Relaxed surfaces of Ag2CdSnSe2S2 (C2)

Miller indices refer to the conventional cell with roughly a = 8.6 Å, b = 11.3 Å, c = 6.1 Å, beta = 135.0°. A slab's termination, or an adsorbate's site, needn't be the most stable one. Unless it was free, the lattice is the bulk crystal's, which may come from another functional.

A (11-1) slab (6 Ag, 3 Cd, 6 S, 6 Se and 3 Sn atoms), relaxed in r2SCAN with the first 10 atoms held:
24
Lattice="6.0673 0 0 -2.9962 6.5398 0 0 0 29.6876" pbc="T T F"
Se -1.48 5.847 11.908
Ag 2.996 3.761 12.49
S 4.614 1.943 13.303
Ag 2.959 0.17 13.992
Se 1.405 4.516 14.52
Sn -0.075 2.567 15.213
S 1.304 0.655 15.832
Cd 2.959 5.189 16.549
Se 4.512 3.152 17.198
Ag 2.921 1.066 17.78
S -1.08 4.556 7.837
Ag 3.192 6.057 8.232
Ag 3.272 3.303 9.082
Se 4.323 0.798 9.22
Sn -0.026 5.249 9.908
S 1.347 3.333 10.552
Cd -0.084 1.308 11.29
S 1.533 5.78 18.543
Ag -0.199 4.147 19.387
Se 1.198 1.855 19.658
Sn 2.881 6.395 20.529
Cd 3.229 2.352 21.202
S -1.76 4.595 21.242
Se 4.42 0.461 22.44

A (11-1) slab (12 Ag, 6 Cd, 12 S, 12 Se and 6 Sn atoms), relaxed in r2SCAN with the first 22 atoms held:
48
Lattice="6.0673 0 0 0.0748 13.0796 0 0 0 30.2701" pbc="T T F"
Se 4.587 5.847 11.908
Se 1.591 12.386 11.908
Ag 2.996 3.761 12.49
Ag 6.067 10.301 12.49
S 4.614 1.943 13.303
S 1.617 8.483 13.303
Ag 2.959 0.17 13.992
Ag 6.03 6.709 13.992
Se 1.405 4.516 14.52
Se 4.476 11.056 14.52
Sn 5.992 2.567 15.213
Sn 2.996 9.107 15.213
S 1.304 0.655 15.832
S 4.375 7.195 15.832
Cd 2.959 5.189 16.549
Cd 6.03 11.728 16.549
Se 4.512 3.152 17.198
Se 1.516 9.692 17.198
Ag 2.921 1.066 17.78
Ag 5.992 7.606 17.78
S 1.543 5.788 18.593
S 4.614 12.328 18.593
S 4.856 4.433 7.918
S 1.887 10.927 7.961
Ag 6.131 12.373 8.376
Se 1.476 7.093 9.085
Se 4.221 0.753 9.19
Ag 3.083 3.581 9.208
Ag 0.318 9.431 9.253
Sn 5.972 5.228 9.807
Sn 3.054 11.702 9.904
S 1.253 3.343 10.717
S 4.397 9.803 10.656
Cd 5.956 1.254 11.132
Cd 2.927 7.731 11.136
Ag 5.834 4.149 19.237
Ag 2.853 10.675 19.269
Se 4.25 8.371 19.717
Se 1.272 1.871 19.753
Sn 2.909 6.322 20.538
Sn 6.033 12.916 20.458
Cd 3.331 2.426 21.194
S 1.109 10.885 21.174
S 4.449 4.615 21.286
Cd 0.134 8.418 21.306
Ag 3.02 12.022 21.97
Se 4.674 0.6 22.552
Se 1.669 6.955 22.629

A (110) slab (6 Ag, 3 Cd, 6 S, 6 Se and 3 Sn atoms), relaxed in r2SCAN with the first 10 atoms held:
24
Lattice="5.9373 0 0 2.9304 6.5696 0 0 0 29.6696" pbc="T T F"
Ag 5.861 2.885 11.707
S 7.39 4.75 12.581
Cd 2.892 0.122 13.145
Se 4.375 2.197 13.838
Sn 2.854 4.133 14.477
S 4.255 6.04 15.059
Ag 5.823 1.35 15.926
Se 7.27 3.546 16.43
Ag 5.784 5.686 17.088
S 4.383 0.982 17.963
S 1.431 2.125 7.324
Se 7.277 6.179 8.21
Cd 6.108 3.88 8.48
Sn 2.828 1.432 9.084
S 4.136 3.361 9.922
Ag 2.594 5.364 10.317
Se 1.381 0.731 11.105
Cd 2.816 2.922 18.462
Se 4.261 5.038 19.211
Sn 5.753 0.42 19.89
S 1.17 2.41 20.422
Ag 6.158 4.78 20.909
Ag 2.863 1.164 21.52
Se 7.734 6.359 22.183

A (130) slab (8 Ag, 4 Cd, 8 S, 8 Se and 4 Sn atoms), relaxed in r2SCAN with the first 12 atoms held:
32
Lattice="5.9373 0 0 2.854 10.8061 0 0 0 27.0768" pbc="T T F"
S 7.39 7.213 11.382
Ag 5.861 5.16 11.553
Se 1.409 2.976 12.047
Ag 5.899 0.821 12.704
S 4.255 9.565 12.889
Sn 2.854 7.622 13.334
Se 4.375 5.625 13.743
Cd 2.892 3.481 14.176
S 4.46 1.516 14.654
Ag 5.784 10.269 14.824
Se 7.27 8.085 15.319
Ag 5.823 5.93 15.975
Se 6.616 7.04 7.485
S 1.693 2.524 8.002
Cd 6.35 4.651 8.4
Se 4.776 8.283 8.4
Ag 6.002 1.143 9.031
Ag 2.74 6.783 9.198
S 4.181 4.673 9.709
Sn 2.982 2.606 10.092
Se 4.217 0.424 10.564
Cd 5.546 8.883 10.815
S 1.283 3.836 16.108
Sn 5.829 1.891 16.663
Se 4.315 10.717 16.981
Cd 2.853 8.617 17.523
Ag 3.156 4.254 17.716
S 4.232 6.5 17.869
Ag 3.551 0.024 18.634
Se 4.599 2.371 18.787
Sn 6.443 6.283 19.01
S 7.113 8.619 19.391
